Relaxed structures: P42/mnm MgF2(100) on P3121 GeO2(10-10)

6 cells of MgF2(100) on 3 of GeO2(10-10), with [01-1] along [0001]; the film is strained by +4.5% and −4.0% in the plane and +0.4% along its normal. The learned potential PET-MAD placed the film on the substrate, for up to three pairs of terminations. DFT then relaxed up to 6 Å on each side of the interface, with the rest of the substrate held and the rest of the film rigid, and the same atoms of each slab alone.

The interface (96 F, 45 Ge, 48 Mg and 90 O atoms), relaxed in r2SCAN+rVV10:
279
Lattice="0 5.6507 0 -14.7825 0 0 0 0 53.76" pbc="T T F"
O -10.786 3.271 7.435
O -5.859 3.271 7.435
O -0.931 3.271 7.435
O -11.332 0.461 7.472
O -6.404 0.461 7.472
O -1.477 0.461 7.472
Ge -10.633 1.807 8.37
Ge -5.705 1.807 8.37
Ge -0.778 1.807 8.37
Ge -11.415 4.598 8.367
Ge -6.487 4.598 8.367
Ge -1.56 4.598 8.367
O -13.909 1.37 8.72
O -8.982 1.37 8.72
O -4.054 1.37 8.72
O -13.06 4.316 8.85
O -8.132 4.316 8.85
O -3.205 4.316 8.85
Ge -13.865 5.572 9.735
Ge -8.937 5.572 9.735
Ge -4.01 5.572 9.735
O -11.32 2.228 9.914
O -6.392 2.228 9.914
O -1.465 2.228 9.914
O -10.558 4.963 9.895
O -5.631 4.963 9.895
O -0.703 4.963 9.895
O -13.168 0.395 11.243
O -8.24 0.395 11.243
O -3.313 0.395 11.243
Ge -12.126 1.8 11.391
Ge -7.198 1.8 11.391
Ge -2.271 1.8 11.391
O -13.073 3.216 11.74
O -8.146 3.216 11.74
O -3.218 3.216 11.74
O -11.023 1.395 12.695
O -6.095 1.395 12.695
O -1.168 1.395 12.695
O -10.414 4.255 13.046
O -5.486 4.255 13.046
O -0.559 4.255 13.046
Ge -13.682 3.767 13.281
Ge -8.755 3.767 13.281
Ge -3.827 3.767 13.281
Ge -11.219 0 13.737
Ge -6.291 0 13.737
Ge -1.364 0 13.737
O -12.877 5.162 13.972
O -7.95 5.162 13.972
O -3.022 5.162 13.972
O -13.487 2.372 14.323
O -8.559 2.372 14.323
O -3.632 2.372 14.323
O -10.592 0.488 15.291
O -5.665 0.488 15.291
O -0.737 0.488 15.291
Ge -14.519 1.884 15.643
Ge -9.591 1.884 15.643
Ge -4.664 1.884 15.643
O -10.592 3.279 15.994
O -5.665 3.279 15.994
O -0.737 3.279 15.994
O -13.487 1.395 16.962
O -8.559 1.395 16.962
O -3.632 1.395 16.962
O -12.877 4.255 17.314
O -7.95 4.255 17.314
O -3.022 4.255 17.314
Ge -11.219 3.767 17.548
Ge -6.291 3.767 17.548
Ge -1.364 3.767 17.548
Ge -13.682 0 18.005
Ge -8.755 0 18.005
Ge -3.827 0 18.005
O -10.414 5.162 18.239
O -5.486 5.162 18.239
O -0.559 5.162 18.239
O -11.023 2.372 18.591
O -6.095 2.372 18.591
O -1.168 2.372 18.591
O -13.056 0.488 19.558
O -8.129 0.488 19.558
O -3.201 0.488 19.558
Ge -12.055 1.884 19.91
Ge -7.128 1.884 19.91
Ge -2.2 1.884 19.91
O -13.056 3.279 20.262
O -8.129 3.279 20.262
O -3.201 3.279 20.262
O -11.023 1.395 21.229
O -6.095 1.395 21.229
O -1.168 1.395 21.229
O -10.414 4.255 21.581
O -5.486 4.255 21.581
O -0.559 4.255 21.581
Ge -13.682 3.767 21.815
Ge -8.755 3.767 21.815
Ge -3.827 3.767 21.815
Ge -11.21 0 22.267
Ge -1.353 0.011 22.274
Ge -6.289 5.647 22.253
O -3.004 5.141 22.528
O -12.874 5.179 22.467
O -7.942 5.162 22.501
O -3.505 2.331 22.783
O -8.58 2.391 22.863
O -13.613 2.485 23.008
O -10.525 0.445 23.798
O -5.545 0.416 23.756
O -0.776 0.526 23.837
Ge -4.474 1.739 24.101
Ge -9.529 1.829 24.208
Ge -14.614 1.92 24.323
O -5.396 3.138 24.521
O -10.587 3.095 24.752
O -0.846 3.192 25.029
O -3.338 1.133 25.341
O -8.306 1.22 25.309
O -13.565 1.358 25.58
O -7.803 3.955 25.659
O -12.769 4.379 25.845
Ge -6.128 3.496 26.084
Ge -8.575 5.401 26.181
Ge -11.154 3.749 26.275
O -5.493 5.164 26.306
Ge -3.846 5.54 26.424
O -10.265 5.293 26.546
Ge -1.206 3.617 26.693
Ge -13.604 5.646 26.684
O -2.931 4.069 26.756
O -0.513 5.242 27.105
O -5.759 2.338 27.249
F -7.936 0.051 27.788
O -10.99 2.949 27.752
O -0.79 2.467 27.915
F -12.961 1.037 27.967
F -3.393 0.564 28.08
F -13.181 4.32 28.408
F -8.268 2.651 28.555
F -5.723 4.591 28.767
Mg -1.481 0.836 28.928
Mg -13.838 2.579 29.054
Mg -6.426 2.779 29.072
Mg -11.338 4.191 29.246
Mg -8.746 0.969 29.286
Mg -3.992 4.463 29.377
F -2.122 4.724 29.785
F -14.597 0.924 29.945
F -9.605 4.878 29.91
F -4.583 2.714 29.983
F -7.005 1.051 30.115
F -12.203 2.71 30.162
F -2.192 1.899 30.479
F -14.546 3.725 30.547
F -9.676 1.934 30.649
F -12.03 5.582 30.564
F -7.084 3.757 30.734
F -4.493 5.626 30.796
Mg -8.876 3.634 31.447
Mg -1.475 3.577 31.411
Mg -13.829 5.427 31.392
Mg -11.392 1.644 31.531
Mg -3.926 1.713 31.511
Mg -6.377 5.474 31.471
F -10.658 3.443 32.322
F -3.237 3.449 32.281
F -8.2 5.336 32.318
F -0.819 5.276 32.296
F -13.151 1.432 32.374
F -5.678 1.52 32.397
F -10.655 0.573 32.947
F -8.202 2.479 32.924
F -0.8 2.457 32.889
F -13.12 4.316 32.884
F -5.711 4.358 32.947
F -3.231 0.618 32.964
Mg -8.88 0.766 33.793
Mg -1.489 0.766 33.793
Mg -13.808 2.65 33.793
Mg -6.416 2.65 33.793
Mg -11.344 4.533 33.793
Mg -3.953 4.533 33.793
F -14.522 0.973 34.682
F -7.13 0.973 34.682
F -12.058 2.857 34.682
F -4.667 2.857 34.682
F -9.594 4.74 34.682
F -2.203 4.74 34.682
F -12.058 0.029 35.207
F -4.667 0.029 35.207
F -9.595 1.913 35.207
F -2.203 1.913 35.207
F -14.522 3.797 35.207
F -7.131 3.797 35.207
Mg -11.345 1.707 36.095
Mg -3.953 1.707 36.095
Mg -8.881 3.591 36.095
Mg -1.49 3.591 36.095
Mg -13.808 5.475 36.095
Mg -6.417 5.475 36.095
F -13.094 1.502 36.983
F -5.703 1.502 36.983
F -10.631 3.385 36.983
F -3.239 3.385 36.983
F -8.167 5.269 36.983
F -0.776 5.269 36.983
F -10.63 0.561 37.508
F -3.239 0.561 37.508
F -8.167 2.444 37.508
F -0.775 2.444 37.508
F -13.094 4.328 37.508
F -5.703 4.328 37.508
Mg -8.88 0.766 38.397
Mg -1.489 0.766 38.397
Mg -13.808 2.65 38.397
Mg -6.416 2.65 38.397
Mg -11.344 4.533 38.397
Mg -3.953 4.533 38.397
F -14.522 0.973 39.286
F -7.13 0.973 39.286
F -12.058 2.857 39.286
F -4.667 2.857 39.286
F -9.594 4.74 39.286
F -2.203 4.74 39.286
F -12.058 0.029 39.811
F -4.667 0.029 39.811
F -9.595 1.913 39.811
F -2.203 1.913 39.811
F -14.522 3.797 39.811
F -7.131 3.797 39.811
Mg -11.345 1.707 40.699
Mg -3.953 1.707 40.699
Mg -8.881 3.591 40.699
Mg -1.49 3.591 40.699
Mg -13.808 5.475 40.699
Mg -6.417 5.475 40.699
F -13.111 1.524 41.571
F -5.72 1.524 41.571
F -10.647 3.408 41.571
F -3.256 3.408 41.571
F -8.183 5.292 41.571
F -0.792 5.292 41.571
F -10.649 0.584 42.152
F -3.258 0.584 42.152
F -8.185 2.467 42.152
F -0.794 2.467 42.152
F -13.113 4.351 42.152
F -5.721 4.351 42.152
Mg -8.877 0.766 43.018
Mg -1.486 0.766 43.018
Mg -13.805 2.65 43.018
Mg -6.413 2.65 43.018
Mg -11.341 4.533 43.018
Mg -3.949 4.533 43.018
F -14.479 0.926 43.865
F -7.088 0.926 43.865
F -12.015 2.809 43.865
F -4.624 2.809 43.865
F -9.552 4.693 43.865
F -2.16 4.693 43.865
F -9.53 1.815 44.541
F -2.139 1.815 44.541
F -14.458 3.699 44.541
F -7.067 3.699 44.541
F -11.994 5.583 44.541
F -4.603 5.583 44.541
Mg -11.383 1.757 45.368
Mg -3.991 1.757 45.368
Mg -8.919 3.641 45.368
Mg -1.528 3.641 45.368
Mg -13.846 5.524 45.368
Mg -6.455 5.524 45.368
F -12.982 1.309 46.317
F -5.591 1.309 46.317
F -10.518 3.193 46.317
F -3.127 3.193 46.317
F -8.055 5.077 46.317
F -0.663 5.077 46.317

The strained slab of P42/mnm MgF2(100) alone (96 F and 48 Mg atoms), relaxed in r2SCAN+rVV10:
144
Lattice="0 5.6507 0 -14.7825 0 0 0 0 32" pbc="T T F"
F -10.525 0.379 6.948
F -3.134 0.379 6.947
F -8.061 2.263 6.948
F -0.67 2.263 6.947
F -12.989 4.146 6.948
F -5.597 4.146 6.948
Mg -8.915 0.815 7.876
Mg -1.524 0.815 7.876
Mg -13.843 2.699 7.876
Mg -6.451 2.699 7.876
Mg -11.379 4.582 7.876
Mg -3.987 4.582 7.876
F -14.454 0.869 8.703
F -7.063 0.87 8.703
F -11.99 2.753 8.703
F -4.599 2.753 8.703
F -9.527 4.637 8.703
F -2.135 4.637 8.703
F -9.55 1.865 9.379
F -2.159 1.865 9.378
F -14.478 3.749 9.378
F -7.086 3.749 9.379
F -12.014 5.632 9.378
F -4.623 5.632 9.378
Mg -11.338 1.703 10.221
Mg -3.946 1.703 10.221
Mg -8.874 3.587 10.221
Mg -1.483 3.587 10.221
Mg -13.802 5.47 10.221
Mg -6.41 5.47 10.221
F -13.11 1.523 11.089
F -5.718 1.523 11.089
F -10.646 3.406 11.089
F -3.254 3.406 11.089
F -8.182 5.29 11.089
F -0.791 5.29 11.089
F -10.643 0.581 11.675
F -3.252 0.581 11.675
F -8.179 2.465 11.675
F -0.788 2.465 11.675
F -13.107 4.348 11.675
F -5.715 4.348 11.675
Mg -8.878 0.765 12.546
Mg -1.486 0.765 12.546
Mg -13.805 2.649 12.546
Mg -6.414 2.649 12.546
Mg -11.341 4.533 12.546
Mg -3.95 4.533 12.546
F -14.519 0.972 13.435
F -7.128 0.972 13.435
F -12.055 2.856 13.435
F -4.664 2.856 13.435
F -9.592 4.74 13.435
F -2.2 4.74 13.435
F -12.056 0.029 13.96
F -4.665 0.029 13.96
F -9.592 1.913 13.96
F -2.201 1.913 13.96
F -14.52 3.796 13.96
F -7.128 3.796 13.96
Mg -11.342 1.707 14.848
Mg -3.951 1.707 14.848
Mg -8.878 3.59 14.848
Mg -1.487 3.59 14.848
Mg -13.806 5.474 14.848
Mg -6.415 5.474 14.848
F -13.092 1.501 15.737
F -5.701 1.501 15.737
F -10.628 3.385 15.737
F -3.237 3.385 15.737
F -8.164 5.268 15.737
F -0.773 5.268 15.737
F -10.628 0.56 16.261
F -3.237 0.56 16.261
F -8.164 2.444 16.261
F -0.773 2.444 16.261
F -13.092 4.327 16.261
F -5.7 4.327 16.261
Mg -8.878 0.765 17.15
Mg -1.486 0.765 17.15
Mg -13.805 2.649 17.15
Mg -6.414 2.649 17.15
Mg -11.341 4.533 17.15
Mg -3.95 4.533 17.15
F -14.519 0.972 18.039
F -7.128 0.972 18.039
F -12.055 2.856 18.039
F -4.664 2.856 18.039
F -9.592 4.74 18.039
F -2.2 4.74 18.039
F -12.056 0.029 18.564
F -4.665 0.029 18.564
F -9.592 1.913 18.564
F -2.201 1.913 18.564
F -14.52 3.796 18.564
F -7.128 3.796 18.564
Mg -11.342 1.707 19.452
Mg -3.951 1.707 19.452
Mg -8.878 3.59 19.452
Mg -1.487 3.59 19.452
Mg -13.806 5.474 19.452
Mg -6.415 5.474 19.452
F -13.108 1.524 20.324
F -5.717 1.524 20.324
F -10.645 3.407 20.324
F -3.253 3.407 20.324
F -8.181 5.291 20.324
F -0.79 5.291 20.324
F -10.646 0.583 20.906
F -3.255 0.583 20.906
F -8.183 2.467 20.906
F -0.791 2.467 20.906
F -13.11 4.35 20.906
F -5.719 4.35 20.906
Mg -8.874 0.765 21.772
Mg -1.483 0.765 21.772
Mg -13.802 2.649 21.772
Mg -6.411 2.649 21.772
Mg -11.338 4.533 21.772
Mg -3.947 4.533 21.772
F -14.476 0.925 22.618
F -7.085 0.925 22.618
F -12.013 2.809 22.618
F -4.622 2.809 22.618
F -9.549 4.692 22.618
F -2.158 4.692 22.618
F -9.528 1.815 23.294
F -2.137 1.815 23.294
F -14.456 3.698 23.294
F -7.064 3.698 23.294
F -11.992 5.582 23.294
F -4.601 5.582 23.294
Mg -11.38 1.757 24.121
Mg -3.989 1.757 24.121
Mg -8.916 3.64 24.121
Mg -1.525 3.64 24.121
Mg -13.844 5.524 24.121
Mg -6.452 5.524 24.121
F -12.98 1.309 25.07
F -5.588 1.309 25.07
F -10.516 3.192 25.07
F -3.125 3.192 25.07
F -8.052 5.076 25.07
F -0.661 5.076 25.07

The interface (96 F, 45 Ge, 48 Mg and 90 O atoms), relaxed in r2SCAN+rVV10:
279
Lattice="0 5.6507 0 -14.7825 0 0 0 0 53.76" pbc="T T F"
O -13.5 1.756 6.984
O -8.572 1.756 6.984
O -3.645 1.756 6.984
O -12.903 4.441 7.388
O -7.976 4.441 7.388
O -3.048 4.441 7.388
Ge -13.662 0.377 7.865
Ge -8.735 0.377 7.865
Ge -3.807 0.377 7.865
Ge -11.422 4.082 8.126
Ge -6.495 4.082 8.126
Ge -1.567 4.082 8.126
O -10.382 5.41 8.238
O -5.455 5.41 8.238
O -0.527 5.41 8.238
O -10.991 2.586 8.818
O -6.064 2.586 8.818
O -1.136 2.586 8.818
O -12.956 0.457 9.542
O -8.028 0.457 9.542
O -3.101 0.457 9.542
Ge -12.072 1.862 10.036
Ge -7.145 1.862 10.036
Ge -2.217 1.862 10.036
O -13.056 3.269 10.4
O -8.128 3.269 10.4
O -3.201 3.269 10.4
O -11.03 1.383 11.346
O -6.102 1.383 11.346
O -1.175 1.383 11.346
O -10.408 4.265 11.703
O -5.481 4.265 11.703
O -0.553 4.265 11.703
Ge -13.684 3.767 11.951
Ge -8.756 3.767 11.951
Ge -3.828 3.767 11.951
Ge -11.219 0 12.401
Ge -6.291 0 12.401
Ge -1.364 0 12.401
O -12.877 5.162 12.635
O -7.95 5.162 12.635
O -3.022 5.162 12.635
O -13.487 2.372 12.987
O -8.559 2.372 12.987
O -3.632 2.372 12.987
O -10.592 0.488 13.955
O -5.665 0.488 13.955
O -0.737 0.488 13.955
Ge -14.519 1.884 14.306
Ge -9.591 1.884 14.306
Ge -4.664 1.884 14.306
O -10.592 3.279 14.658
O -5.665 3.279 14.658
O -0.737 3.279 14.658
O -13.487 1.395 15.626
O -8.559 1.395 15.626
O -3.632 1.395 15.626
O -12.877 4.255 15.978
O -7.95 4.255 15.978
O -3.022 4.255 15.978
Ge -11.219 3.767 16.212
Ge -6.291 3.767 16.212
Ge -1.364 3.767 16.212
Ge -13.682 0 16.669
Ge -8.755 0 16.669
Ge -3.827 0 16.669
O -10.414 5.162 16.903
O -5.486 5.162 16.903
O -0.559 5.162 16.903
O -11.023 2.372 17.255
O -6.095 2.372 17.255
O -1.168 2.372 17.255
O -13.056 0.488 18.222
O -8.129 0.488 18.222
O -3.201 0.488 18.222
Ge -12.055 1.884 18.574
Ge -7.128 1.884 18.574
Ge -2.2 1.884 18.574
O -13.056 3.279 18.926
O -8.129 3.279 18.926
O -3.201 3.279 18.926
O -11.023 1.395 19.893
O -6.095 1.395 19.893
O -1.168 1.395 19.893
O -10.414 4.255 20.245
O -5.486 4.255 20.245
O -0.559 4.255 20.245
Ge -13.682 3.767 20.479
Ge -8.755 3.767 20.479
Ge -3.827 3.767 20.479
Ge -11.219 0 20.936
Ge -6.291 0 20.936
Ge -1.364 0 20.936
O -12.877 5.162 21.17
O -7.95 5.162 21.17
O -3.022 5.162 21.17
O -13.487 2.372 21.522
O -8.559 2.372 21.522
O -3.632 2.372 21.522
O -0.627 0.378 22.462
O -10.609 0.522 22.496
O -5.634 0.453 22.477
Ge -14.476 1.801 22.85
Ge -9.589 1.902 22.829
Ge -4.644 1.854 22.843
O -10.477 3.394 23.056
O -5.746 3.171 23.192
O -0.854 3.017 23.284
O -3.59 1.271 24.117
O -13.479 1.371 24.201
O -8.59 1.485 24.203
O -3.145 3.981 24.298
O -12.771 4.34 24.319
O -8.011 4.333 24.508
Ge -11.106 3.879 24.596
Ge -6.373 3.791 24.689
Ge -1.568 3.418 24.819
Ge -3.819 5.437 25.014
Ge -8.726 0.099 25.258
O -5.522 5.198 25.264
O -0.64 4.827 25.355
O -11.151 2.381 25.549
O -10.357 5.177 25.484
Ge -12.82 1.855 25.753
Ge -13.736 4.68 25.764
O -6.234 2.527 25.869
O -1.462 2.117 25.988
O -3.027 5.445 26.544
O -13.045 0.379 26.648
O -13.598 3.153 26.626
O -8.006 0.503 26.8
Ge -1.997 1.022 27.238
Ge -7.099 1.936 27.244
F -0.639 0.111 27.921
F -5.683 1.339 28.089
O -7.886 2.925 28.394
F -10.367 1.061 28.593
O -2.918 1.461 28.592
F -0.563 2.902 28.758
F -5.227 4.524 28.815
F -12.631 4.579 28.859
Mg -4.518 0.584 29.535
Mg -14.408 4.408 29.541
Mg -11.91 0.541 29.602
Mg -9.493 2.459 29.583
Mg -6.94 4.292 29.613
Mg -2.113 2.665 29.872
F -13.744 0.55 30.399
F -8.805 4.211 30.39
F -6.374 0.403 30.465
F -11.281 2.359 30.466
F -1.423 4.406 30.491
F -3.914 2.31 30.629
F -8.78 1.356 31.03
F -6.37 3.213 31.103
F -13.766 3.317 31.1
F -11.233 5.176 31.11
F -3.855 5.172 31.084
F -1.41 1.457 31.189
Mg -14.386 1.583 31.947
Mg -11.967 3.465 31.928
Mg -9.472 5.307 31.942
Mg -7.017 1.522 31.96
Mg -4.591 3.469 31.986
Mg -2.101 5.392 32.003
F -12.63 1.757 32.823
F -10.173 3.617 32.808
F -2.789 3.655 32.835
F -7.718 5.489 32.817
F -0.311 5.536 32.843
F -5.282 1.756 32.874
F -10.166 0.8 33.403
F -2.8 0.821 33.438
F -7.724 2.68 33.401
F -0.319 2.695 33.42
F -12.639 4.579 33.407
F -5.264 4.594 33.41
Mg -11.946 0.625 34.288
Mg -4.555 0.625 34.288
Mg -9.482 2.509 34.288
Mg -2.091 2.509 34.288
Mg -14.41 4.393 34.288
Mg -7.019 4.393 34.288
F -13.696 0.418 35.177
F -6.304 0.418 35.177
F -11.232 2.302 35.177
F -3.841 2.302 35.177
F -8.768 4.186 35.177
F -1.377 4.186 35.177
F -8.768 1.362 35.702
F -1.376 1.362 35.702
F -13.695 3.246 35.702
F -6.304 3.246 35.702
F -11.231 5.129 35.702
F -3.84 5.129 35.702
Mg -14.409 1.568 36.59
Mg -7.018 1.568 36.59
Mg -11.945 3.451 36.59
Mg -4.554 3.451 36.59
Mg -9.481 5.335 36.59
Mg -2.09 5.335 36.59
F -12.659 1.773 37.478
F -5.268 1.773 37.478
F -10.195 3.657 37.478
F -2.804 3.657 37.478
F -7.732 5.54 37.478
F -0.34 5.54 37.478
F -10.196 0.831 38.003
F -2.804 0.831 38.003
F -7.732 2.714 38.003
F -0.341 2.714 38.003
F -12.659 4.598 38.003
F -5.268 4.598 38.003
Mg -11.946 0.625 38.892
Mg -4.555 0.625 38.892
Mg -9.482 2.509 38.892
Mg -2.091 2.509 38.892
Mg -14.41 4.393 38.892
Mg -7.019 4.393 38.892
F -13.696 0.418 39.781
F -6.304 0.418 39.781
F -11.232 2.302 39.781
F -3.841 2.302 39.781
F -8.768 4.186 39.781
F -1.377 4.186 39.781
F -8.768 1.362 40.306
F -1.376 1.362 40.306
F -13.695 3.246 40.306
F -6.304 3.246 40.306
F -11.231 5.129 40.306
F -3.84 5.129 40.306
Mg -14.409 1.568 41.194
Mg -7.018 1.568 41.194
Mg -11.945 3.451 41.194
Mg -4.554 3.451 41.194
Mg -9.481 5.335 41.194
Mg -2.09 5.335 41.194
F -12.643 1.751 42.066
F -5.252 1.751 42.066
F -10.179 3.634 42.066
F -2.788 3.634 42.066
F -7.715 5.518 42.066
F -0.324 5.518 42.066
F -10.177 0.808 42.648
F -2.786 0.808 42.648
F -7.713 2.691 42.648
F -0.322 2.691 42.648
F -12.641 4.575 42.648
F -5.25 4.575 42.648
Mg -11.949 0.625 43.514
Mg -4.558 0.625 43.514
Mg -9.485 2.509 43.514
Mg -2.094 2.509 43.514
Mg -14.413 4.393 43.514
Mg -7.022 4.393 43.514
F -13.738 0.466 44.36
F -6.347 0.466 44.36
F -11.275 2.349 44.36
F -3.883 2.349 44.36
F -8.811 4.233 44.36
F -1.42 4.233 44.36
F -8.832 1.46 45.036
F -1.44 1.46 45.036
F -13.759 3.343 45.036
F -6.368 3.343 45.036
F -11.296 5.227 45.036
F -3.904 5.227 45.036
Mg -14.371 1.518 45.863
Mg -6.98 1.518 45.863
Mg -11.907 3.401 45.863
Mg -4.516 3.401 45.863
Mg -9.444 5.285 45.863
Mg -2.052 5.285 45.863
F -7.844 0.082 46.812
F -0.453 0.082 46.812
F -12.771 1.966 46.812
F -5.38 1.966 46.812
F -10.307 3.849 46.812
F -2.916 3.849 46.812
